Relaxed point defects in In7GaP8 (F-43m)

Each is one defect in a periodic cell, named by the atoms that it adds and removes. Nearby atoms may have rearranged, and its site needn't be the most stable one. Unless it was free, the lattice is the bulk crystal's, which may come from another functional.

One interstitial Ga atom (Ga5In28P32, charge +3), relaxed in r2SCAN+rVV10:
65
Lattice="0 11.6611 0 -11.6611 0 0 0 0 11.6611" pbc="T T T"
P -7.257 1.367 1.371
P -10.235 4.466 1.363
P -1.367 7.252 1.365
P -4.461 10.233 1.37
P -1.506 1.5 1.507
P -4.324 4.317 1.513
P -7.278 7.284 1.464
P -10.199 10.203 1.467
In -11.465 2.917 2.91
In -6.02 2.918 2.912
Ga -2.905 2.908 2.91
In -8.738 5.839 2.909
In -2.914 6.021 2.915
In -11.655 8.749 2.909
In -5.831 8.741 2.916
In -2.909 11.468 2.911
In -8.748 11.657 2.918
P -4.319 1.51 4.319
P -1.512 4.318 4.324
P -10.2 7.29 4.352
P -7.288 10.198 4.361
P -10.248 1.36 4.466
P -7.259 4.457 4.463
P -4.469 7.243 4.469
P -1.369 10.233 4.465
In -8.748 2.909 5.832
Ga -5.843 5.831 5.842
In -8.745 8.744 5.848
In -2.917 8.74 5.833
Ga 0.001 11.65 5.844
In -11.599 5.882 5.87
In -5.876 11.608 5.877
In -2.913 2.918 6.021
P -7.223 7.224 7.226
P -10.267 10.265 7.223
P -1.375 1.367 7.26
P -7.286 1.465 7.285
P -10.199 4.362 7.286
P -4.463 4.458 7.259
P -1.461 7.284 7.279
P -4.361 10.198 7.29
In -11.652 2.918 8.74
In -5.832 2.909 8.748
In -8.742 5.848 8.745
In -2.908 5.839 8.738
In -11.641 8.743 8.741
In -5.849 8.745 8.749
In -8.745 11.644 8.743
In -2.92 11.657 8.751
P -10.199 1.474 10.202
P -7.281 4.364 10.201
P -1.364 4.464 10.236
P -4.353 7.288 10.2
P -1.464 10.203 10.2
P -4.468 1.363 10.25
P -10.266 7.223 10.268
P -7.228 10.266 10.267
In -2.911 2.916 11.469
Ga -11.65 5.841 11.65
In -5.866 5.881 11.604
In -8.74 8.742 11.645
In -11.598 11.609 11.6
In -8.738 2.92 11.652
In -2.91 8.749 11.652
Ga -5.844 11.647 11.659

One interstitial In atom (Ga4In29P32, charge +3), relaxed in r2SCAN+rVV10:
65
Lattice="0 11.6611 0 -11.6611 0 0 0 0 11.6611" pbc="T T T"
P -7.26 1.365 1.368
P -1.441 1.442 1.444
P -4.378 4.379 1.449
P -10.228 4.47 1.356
P -1.361 7.259 1.359
P -4.465 10.228 1.365
P -7.286 7.293 1.464
P -10.192 10.198 1.468
In -11.446 2.92 2.909
In -6.035 2.918 2.915
In -2.915 2.899 2.921
In -8.739 5.842 2.907
In -2.91 6.038 2.912
In -11.65 8.749 2.91
In -5.832 8.741 2.918
In -2.911 11.45 2.911
In -8.746 11.657 2.919
P -4.394 1.437 4.395
P -1.447 4.382 4.382
P -10.196 7.293 4.354
P -7.297 10.189 4.362
P -10.244 1.359 4.469
P -7.263 4.463 4.465
P -4.471 7.246 4.47
P -1.366 10.227 4.465
In -8.746 2.908 5.832
Ga -5.846 5.835 5.845
In -8.749 8.743 5.845
In -2.918 8.74 5.833
Ga -11.657 11.646 5.845
In -11.569 5.913 5.908
In -5.915 11.567 5.918
In -2.913 2.917 6.038
P -7.226 7.227 7.226
P -10.266 10.265 7.225
P -1.367 1.365 7.262
P -7.295 1.464 7.296
P -10.192 4.359 7.293
P -4.466 4.463 7.262
P -1.464 7.294 7.287
P -4.36 10.188 7.301
In -11.653 2.92 8.742
In -5.834 2.909 8.747
In -8.742 5.845 8.741
In -2.908 5.84 8.738
In -11.644 8.745 8.74
In -8.746 11.644 8.745
In -2.918 11.657 8.748
In -5.847 8.742 8.751
P -4.469 1.359 10.244
P -10.194 1.476 10.193
P -7.289 4.364 10.193
P -1.359 4.472 10.233
P -4.351 7.292 10.195
P -1.464 10.198 10.191
P -10.26 7.228 10.26
P -7.227 10.264 10.267
In -2.907 2.916 11.448
In -8.737 2.92 11.648
Ga -11.643 5.848 11.644
In -5.902 5.913 11.573
In -8.742 8.744 11.646
In -2.908 8.75 11.648
In -11.567 11.578 11.569
Ga -5.845 11.646 11.656

P in place of one In atom (Ga4In27P33, charge +2), relaxed in r2SCAN+rVV10:
64
Lattice="0 11.6611 0 -11.6611 0 0 0 0 11.6611" pbc="T T T"
In -8.768 2.893 0.048
In -5.83 5.832 0.003
Ga -0.007 5.829 0.004
In -2.893 8.769 0.05
Ga -5.835 11.653 0.003
P -1.291 1.285 1.285
P -10.377 10.371 1.286
P -7.216 1.393 1.389
P -4.343 4.337 1.445
P -10.269 4.444 1.388
P -1.399 7.212 1.396
P -7.323 7.32 1.444
P -4.448 10.265 1.395
In -8.772 0.061 2.887
In -11.602 2.889 2.887
In -5.829 2.922 2.916
In -8.74 5.833 2.914
In -2.926 5.827 2.92
In -5.833 8.737 2.919
In -0.051 8.766 2.89
In -2.892 11.608 2.891
P -4.346 1.447 4.338
P -1.45 4.338 4.336
P -10.212 7.316 4.342
P -7.322 10.213 4.336
P -7.229 4.437 4.431
P -4.446 7.216 4.441
P -1.397 10.26 4.446
P -10.277 1.385 4.45
In -8.742 2.919 5.824
In -2.92 2.921 5.822
Ga -5.835 5.824 5.833
In -0.007 5.832 5.824
In -8.739 8.743 5.824
In -2.926 8.735 5.83
In -5.83 11.656 5.824
Ga -0.008 11.653 5.83
P -1.394 1.395 7.211
P -4.431 4.436 7.225
P -7.226 7.227 7.223
P -10.268 10.267 7.212
P -7.319 1.45 7.315
P -10.212 4.343 7.314
P -1.449 7.319 7.319
P -4.344 10.212 7.319
In -5.826 2.92 8.737
In -8.741 5.833 8.737
In -2.918 5.835 8.739
In -5.828 8.741 8.737
In -2.893 0.061 8.765
In -0.051 2.893 8.763
In -11.602 8.77 8.767
In -8.769 11.609 8.763
P -7.318 4.341 10.206
P -4.344 7.317 10.211
P -4.454 1.384 10.272
P -1.391 4.444 10.264
P -10.276 7.207 10.27
P -7.218 10.267 10.263
P -10.379 1.282 10.376
P -1.292 10.373 10.372
In -2.892 2.89 11.596
In -8.774 8.769 11.597
P -0.002 11.66 11.658

P in place of one In atom (Ga4In27P33, charge +1, atomic moments summing to 0.5 μB), loosely relaxed in r2SCAN+rVV10:
64
Lattice="0 11.6611 0 -11.6611 0 0 0 0 11.6611" pbc="T T T"
In -8.793 2.869 0.047
In -5.842 5.819 0.007
In -2.874 8.786 0.003
P -0.042 11.62 0.033
P -1.319 1.377 1.314
P -10.285 10.344 1.315
P -7.213 1.397 1.395
P -10.265 4.449 1.396
P -1.386 7.232 1.383
P -4.427 10.274 1.382
P -4.351 4.358 1.453
P -7.302 7.31 1.453
In -8.751 0.03 2.895
In -11.632 2.911 2.895
In -5.823 2.923 2.919
In -8.738 5.838 2.919
In -2.913 5.846 2.908
In -5.814 8.748 2.908
In -0.008 8.785 2.872
In -2.876 11.653 2.872
P -1.458 4.36 4.349
P -7.303 10.202 4.348
P -10.272 1.39 4.431
P -4.358 1.439 4.354
P -7.232 4.429 4.439
P -4.439 7.221 4.436
P -10.221 7.304 4.352
P -1.385 10.276 4.424
Ga 0 0 5.824
In -8.75 2.912 5.831
In -2.925 2.924 5.819
Ga -5.834 5.827 5.829
In -0.01 5.818 5.839
In -8.737 8.735 5.82
In -2.912 8.75 5.809
In -5.844 11.65 5.839
P -1.398 1.398 7.206
P -4.444 4.432 7.227
P -7.229 7.216 7.228
P -10.265 10.262 7.206
P -7.331 1.441 7.328
P -10.221 4.329 7.328
P -1.46 7.308 7.297
P -4.352 10.204 7.297
In -2.899 0.033 8.744
In -5.834 2.912 8.746
In -8.751 5.828 8.745
In -2.924 5.838 8.734
In -5.823 8.739 8.733
In -11.63 8.761 8.743
In -0.054 2.87 8.788
In -8.792 11.606 8.787
P -7.332 4.331 10.215
P -4.358 7.305 10.216
P -4.436 1.389 10.268
P -1.397 4.451 10.263
P -10.272 7.226 10.268
P -7.211 10.264 10.263
P -1.319 10.341 10.276
P -10.401 1.259 10.395
In -2.898 2.911 11.626
In -8.751 8.764 11.627
Ga -5.827 0 11.66
Ga 0.001 5.834 11.659

Ga in place of one P atom (Ga5In28P31, charge -2), relaxed in r2SCAN+rVV10:
64
Lattice="0 11.6611 0 -11.6611 0 0 0 0 11.6611" pbc="T T T"
In -8.738 2.923 0.007
In -5.831 5.83 0.032
In -2.916 8.741 0.001
P -7.208 1.372 1.365
P -1.456 1.457 1.446
P -4.354 4.338 1.437
P -10.288 4.453 1.366
P -1.406 7.219 1.398
P -7.321 7.308 1.437
P -10.204 10.206 1.446
P -4.438 10.254 1.395
In -8.744 0.023 2.909
In -11.638 2.917 2.909
In -5.87 2.92 2.938
In -8.739 5.79 2.937
In -2.943 5.826 2.918
In -5.832 8.719 2.917
In -0.016 8.759 2.905
In -2.901 11.644 2.906
P -10.231 7.32 4.35
P -10.284 1.378 4.449
P -4.34 1.429 4.351
P -1.446 4.381 4.373
Ga -7.186 4.473 4.416
P -7.28 10.213 4.373
P -1.384 10.276 4.432
P -4.417 7.244 4.462
In -8.701 2.959 5.749
In -5.816 0.024 5.833
Ga 0 -0.001 5.818
In -2.923 2.92 5.822
In -11.636 5.845 5.834
Ga -5.846 5.814 5.84
In -8.74 8.736 5.822
In -2.898 8.764 5.799
P -1.388 1.402 7.219
P -10.26 10.271 7.22
P -7.3 1.453 7.292
P -10.208 4.359 7.291
P -4.395 4.449 7.258
P -7.211 7.264 7.257
P -1.459 7.298 7.289
P -4.363 10.203 7.29
In -8.728 0.001 8.734
In -2.909 0.014 8.736
In -11.659 2.931 8.736
In -5.819 2.914 8.728
In -8.747 5.84 8.726
In -11.645 8.749 8.736
In -2.898 5.829 8.759
In -5.832 8.762 8.759
P -10.197 1.461 10.191
P -7.281 4.38 10.199
P -4.378 7.282 10.211
P -1.455 10.204 10.202
P -4.438 1.383 10.267
P -1.386 4.435 10.258
P -10.276 7.221 10.267
P -7.225 10.274 10.259
In -2.904 2.924 11.632
In -8.737 8.757 11.632
In -11.649 0.012 11.651
Ga -0.015 5.821 11.656
Ga -5.839 11.645 11.655

Ga in place of one P atom (Ga5In28P31, charge -1, atomic moments summing to 0.6 μB), relaxed in r2SCAN+rVV10:
64
Lattice="0 11.6611 0 -11.6611 0 0 0 0 11.6611" pbc="T T T"
In 0.001 0 0.006
In -2.906 8.755 0.015
P -7.248 1.364 1.347
P -10.297 4.412 1.348
P -4.343 4.382 1.423
P -1.398 7.22 1.404
P -7.278 7.318 1.423
P -4.44 10.264 1.404
P -1.464 1.457 1.458
P -10.203 10.196 1.459
In -5.896 2.951 2.81
In -8.708 5.763 2.811
In -8.753 0.013 2.923
In -2.932 0.012 2.918
In -11.647 2.907 2.924
In -2.928 5.841 2.933
In -11.648 8.728 2.918
In -5.818 8.732 2.933
P -10.16 7.249 4.35
P -4.411 1.501 4.35
P -1.446 4.38 4.377
P -7.28 10.213 4.376
P -1.387 10.273 4.423
P -10.29 1.37 4.456
Ga -7.194 4.465 4.5
P -4.408 7.252 4.469
In -5.83 0.029 5.838
In -8.738 2.922 5.795
In -2.93 2.936 5.828
In -11.631 5.83 5.839
In -8.725 8.73 5.828
In -2.891 8.769 5.81
Ga -0.007 11.654 5.823
Ga -5.813 5.847 5.868
P -1.406 1.397 7.209
P -10.263 10.256 7.208
P -7.304 1.447 7.31
P -10.214 4.356 7.31
P -4.393 4.456 7.271
P -7.203 7.267 7.271
P -1.442 7.301 7.281
P -4.359 10.218 7.281
In -2.911 0.017 8.743
In -5.821 2.918 8.733
In -0.018 2.919 8.736
In -8.742 5.84 8.732
In -11.643 8.75 8.743
In -8.741 11.643 8.735
In -2.881 5.841 8.757
In -5.82 8.778 8.757
P -10.224 1.436 10.179
P -7.279 4.381 10.202
P -4.351 7.308 10.198
P -1.455 10.205 10.203
P -4.443 1.387 10.271
P -1.389 4.435 10.266
P -10.273 7.217 10.271
P -7.226 10.271 10.265
In -8.758 2.903 11.622
In -2.903 2.916 11.634
In -5.81 5.85 11.649
In -8.745 8.757 11.634
Ga -0.016 5.827 11.654
Ga -5.834 11.644 11.653

In in place of one P atom (Ga4In29P31, charge -2), loosely relaxed in r2SCAN+rVV10:
64
Lattice="0 11.6611 0 -11.6611 0 0 0 0 11.6611" pbc="T T T"
In -8.74 2.921 0.001
In -5.832 5.828 0.034
In -2.917 8.743 0.004
P -7.218 1.339 1.334
P -10.321 4.444 1.334
P -1.457 1.454 1.442
P -4.332 4.341 1.418
P -1.412 7.218 1.397
P -7.317 7.331 1.416
P -10.207 10.203 1.443
P -4.441 10.25 1.396
In -8.747 0.015 2.908
In -5.801 2.828 2.856
In -11.645 2.915 2.908
In -2.942 5.825 2.924
In -8.829 5.861 2.854
In -5.834 8.719 2.924
In -0.033 8.769 2.898
In -2.888 11.627 2.898
P -10.31 1.351 4.441
P -4.312 1.401 4.356
P -1.445 4.381 4.376
In -7.173 4.486 4.409
P -10.257 7.347 4.356
P -7.279 10.215 4.375
P -1.383 10.276 4.433
P -4.395 7.265 4.468
In -5.813 0.022 5.836
In -8.776 2.885 5.807
In -2.92 2.92 5.824
In -11.637 5.847 5.837
In -8.74 8.741 5.824
In -2.884 8.777 5.803
Ga -0.011 11.65 5.82
Ga -5.772 5.888 5.929
P -1.387 1.401 7.22
P -10.262 10.273 7.22
P -7.294 1.437 7.309
P -10.224 4.364 7.31
P -4.364 4.449 7.29
P -7.212 7.295 7.289
P -1.455 7.304 7.292
P -4.356 10.205 7.293
In -2.906 0.018 8.738
In -5.817 2.915 8.732
In -0.006 2.929 8.742
In -8.746 5.843 8.732
In -11.644 8.753 8.739
In -8.729 11.653 8.739
In -2.882 5.841 8.776
In -5.821 8.778 8.775
P -10.198 1.459 10.186
P -7.28 4.38 10.2
P -4.377 7.284 10.217
P -1.456 10.205 10.204
P -4.437 1.38 10.269
P -1.386 4.435 10.254
P -10.28 7.223 10.269
P -7.225 10.274 10.254
In -11.648 0.013 11.65
In -2.893 2.922 11.62
Ga -0.033 5.824 11.643
In -8.74 8.768 11.618
Ga -5.836 11.628 11.642

In in place of one P atom (Ga4In29P31, charge -1, atomic moments summing to 0.6 μB), loosely relaxed in r2SCAN+rVV10:
64
Lattice="0 11.6611 0 -11.6611 0 0 0 0 11.6611" pbc="T T T"
In 0 0 0.005
In -2.902 8.757 0.019
P -7.259 1.33 1.319
P -10.329 4.402 1.319
P -4.318 4.385 1.403
P -1.401 7.219 1.405
P -7.274 7.343 1.402
P -4.44 10.259 1.403
P -1.466 1.453 1.455
P -10.209 10.193 1.455
In -5.824 2.861 2.727
In -8.797 5.837 2.726
In -8.758 0.004 2.923
In -2.923 0 2.915
In -11.655 2.904 2.923
In -2.928 5.843 2.94
In -5.817 8.733 2.939
In 0 8.736 2.917
P -10.319 1.341 4.448
P -4.389 1.482 4.355
P -1.446 4.381 4.378
P -10.178 7.27 4.354
P -7.28 10.214 4.378
P -1.386 10.274 4.422
In -7.181 4.479 4.474
P -4.386 7.275 4.477
In -5.829 0.026 5.841
In -8.809 2.852 5.845
In -2.927 2.94 5.833
In -11.634 5.831 5.841
In -8.721 8.733 5.832
In -2.876 8.784 5.815
Ga -0.019 11.642 5.827
Ga -5.744 5.916 5.949
P -1.405 1.396 7.211
P -10.264 10.255 7.21
P -7.301 1.431 7.326
P -10.229 4.359 7.326
P -4.365 4.461 7.304
P -7.199 7.295 7.303
P -1.439 7.306 7.284
P -4.355 10.221 7.284
In -2.909 0.019 8.745
In -5.82 2.919 8.736
In -0.025 2.916 8.742
In -8.742 5.84 8.736
In -11.641 8.751 8.745
In -8.744 11.635 8.741
In -2.866 5.853 8.776
In -5.808 8.793 8.777
P -10.226 1.434 10.178
P -7.28 4.381 10.203
P -4.35 7.31 10.209
P -1.454 10.205 10.203
P -4.443 1.385 10.271
P -1.388 4.434 10.263
P -10.275 7.218 10.271
P -7.226 10.272 10.263
In -8.759 2.902 11.617
In -2.892 2.911 11.62
Ga -0.033 5.83 11.643
In -8.75 8.769 11.62
Ga -5.83 11.628 11.642
In -5.813 5.847 11.652

P in place of one Ga atom (Ga7In56P65, charge +2), relaxed in r2SCAN+rVV10:
128
Lattice="-11.6611 0 11.6611 0 11.6611 11.6611 -11.6611 11.6611 0" pbc="T T T"
In -5.827 5.833 0.031
P -1.454 1.454 1.456
P -4.366 4.369 1.457
P -7.292 7.294 1.458
P -10.206 10.204 1.452
In -5.833 2.922 2.92
In -8.738 5.824 2.92
In -2.919 5.834 2.92
In -5.823 8.74 2.918
In -8.745 11.659 2.912
P -4.365 1.461 4.364
P -7.22 4.441 4.438
P -1.457 4.368 4.365
P -4.433 7.226 4.434
P -10.2 7.294 4.365
P -7.291 10.203 4.366
P -13.068 10.254 4.435
P -10.25 13.071 4.43
In -5.829 0.034 5.827
In -8.737 2.922 5.824
In -2.92 2.922 5.833
In -11.627 5.833 5.831
Ga -5.829 5.838 5.828
In -0.03 5.833 5.826
In -8.739 8.741 5.832
In -2.918 8.74 5.825
In -5.829 11.629 5.829
Ga -11.66 11.667 5.836
In -14.565 8.755 5.884
In -8.752 14.567 5.883
P -4.438 4.441 7.218
P -7.224 7.227 7.223
P -10.262 10.267 7.214
P -13.06 13.063 7.218
P -7.291 1.461 7.291
P -10.2 4.369 7.291
P -13.095 7.285 7.285
P -1.457 7.294 7.292
P -16.037 10.229 7.28
P -4.366 10.203 7.291
P -7.281 13.097 7.283
P -10.227 16.039 7.278
In -11.658 2.915 8.745
In -5.822 2.922 8.736
In -8.738 5.834 8.738
In -2.919 5.823 8.738
In -5.833 8.741 8.739
In -2.911 11.658 8.745
In -14.565 5.881 8.753
In -17.433 8.755 8.753
In -11.64 8.759 8.753
In -8.755 11.641 8.754
In -14.563 11.678 8.754
In -11.677 14.567 8.755
In -5.882 14.568 8.753
In -8.753 17.431 8.753
P -10.201 1.453 10.201
P -7.291 4.369 10.199
P -16.033 7.285 10.224
P -4.366 7.294 10.199
P -13.115 10.206 10.202
P -1.451 10.204 10.205
P -10.2 13.121 10.2
P -7.278 16.039 10.226
P -10.247 18.888 10.248
P -13.065 4.435 10.253
P -10.259 7.223 10.258
P -18.883 10.252 10.25
P -7.215 10.266 10.261
P -16.099 13.062 10.259
P -4.429 13.071 10.251
P -13.056 16.106 10.262
In -5.831 5.833 11.627
In -8.754 8.76 11.64
In -14.562 14.567 11.64
In -11.659 0 11.659
In -14.573 2.915 11.66
In -8.744 2.915 11.658
Ga -11.659 5.849 11.658
In -20.404 8.745 11.657
In -14.564 8.759 11.677
Ga -17.482 11.666 11.658
In -11.66 11.665 11.659
Ga -5.839 11.667 11.658
In -8.756 14.568 11.677
Ga -11.66 17.491 11.658
In -14.575 20.406 11.661
P -10.253 4.436 13.064
P -13.06 7.223 13.059
P -7.286 7.286 13.093
P -10.203 10.207 13.114
P -16.104 10.266 13.055
P -4.435 10.255 13.066
P -18.889 13.071 13.068
P -13.119 13.121 13.119
P -7.219 13.063 13.059
P -16.04 16.039 13.091
P -10.263 16.107 13.054
P -13.071 18.888 13.07
In -11.658 2.915 14.573
In -8.752 5.881 14.564
In -11.677 8.759 14.564
In -5.884 8.756 14.563
In -14.564 11.64 14.564
In -8.756 11.68 14.562
In -17.434 14.567 14.565
In -11.639 14.568 14.562
In -14.565 17.432 14.565
In -11.662 20.406 14.575
In -14.575 23.318 14.575
P -10.224 7.285 16.032
P -7.282 10.23 16.034
P -16.036 13.097 16.036
P -13.092 16.039 16.039
P -13.056 10.265 16.104
P -10.259 13.063 16.1
P -18.796 16.186 16.182
P -16.181 18.802 16.179
In -8.753 8.755 17.432
In -14.566 14.567 17.435
Ga -11.659 11.666 17.481
P -17.49 17.498 17.488
P -16.184 16.187 18.795
P -18.8 18.803 18.799
P -10.25 10.253 18.882
P -13.068 13.071 18.889
In -23.316 20.406 20.404
In -20.403 23.317 20.403
